Relaxed crystal structures

EuScReH6 (F-43m), relaxed in r2SCAN:
{"group": "F-43m", "cell": {"a": 7.099}, "sites": [["Eu", "4a", 0, 0, 0], ["Sc", "4b", 0.5, 0.5, 0.5], ["Re", "4c", 0.25, 0.25, 0.25], ["H", "24g", 0.001, 0.25, 0.25]]}

ScNi4Sn (F-43m), relaxed in r2SCAN:
{"group": "F-43m", "cell": {"a": 6.837}, "sites": [["Sc", "4a", 0, 0, 0], ["Sn", "4c", 0.25, 0.25, 0.25], ["Ni", "16e", 0.625, 0.625, 0.625]]}

ScPtSb (F-43m), relaxed in r2SCAN:
{"group": "F-43m", "cell": {"a": 6.352}, "sites": [["Sc", "4a", 0, 0, 0], ["Sb", "4b", 0.5, 0.5, 0.5], ["Pt", "4c", 0.25, 0.25, 0.25]]}

ScNbTc4 (F-43m), relaxed in r2SCAN:
{"group": "F-43m", "cell": {"a": 7.312}, "sites": [["Sc", "4a", 0, 0, 0], ["Nb", "4c", 0.25, 0.25, 0.25], ["Tc", "16e", 0.6249, 0.6249, 0.6249]]}

ScMoTcRu (F-43m), relaxed in r2SCAN:
{"group": "F-43m", "cell": {"a": 6.273}, "sites": [["Sc", "4a", 0, 0, 0], ["Mo", "4b", 0.5, 0.5, 0.5], ["Tc", "4c", 0.25, 0.25, 0.25], ["Ru", "4d", 0.75, 0.75, 0.75]]}

ScCrTcRu (F-43m), relaxed in r2SCAN:
{"group": "F-43m", "cell": {"a": 6.141}, "sites": [["Sc", "4a", 0, 0, 0], ["Cr", "4b", 0.5, 0.5, 0.5], ["Tc", "4c", 0.25, 0.25, 0.25], ["Ru", "4d", 0.75, 0.75, 0.75]]}

ScCrTcRu (F-43m), no spin, relaxed in r2SCAN:
{"group": "F-43m", "cell": {"a": 6.117}, "sites": [["Sc", "4a", 0, 0, 0], ["Cr", "4b", 0.5, 0.5, 0.5], ["Tc", "4c", 0.25, 0.25, 0.25], ["Ru", "4d", 0.75, 0.75, 0.75]]}
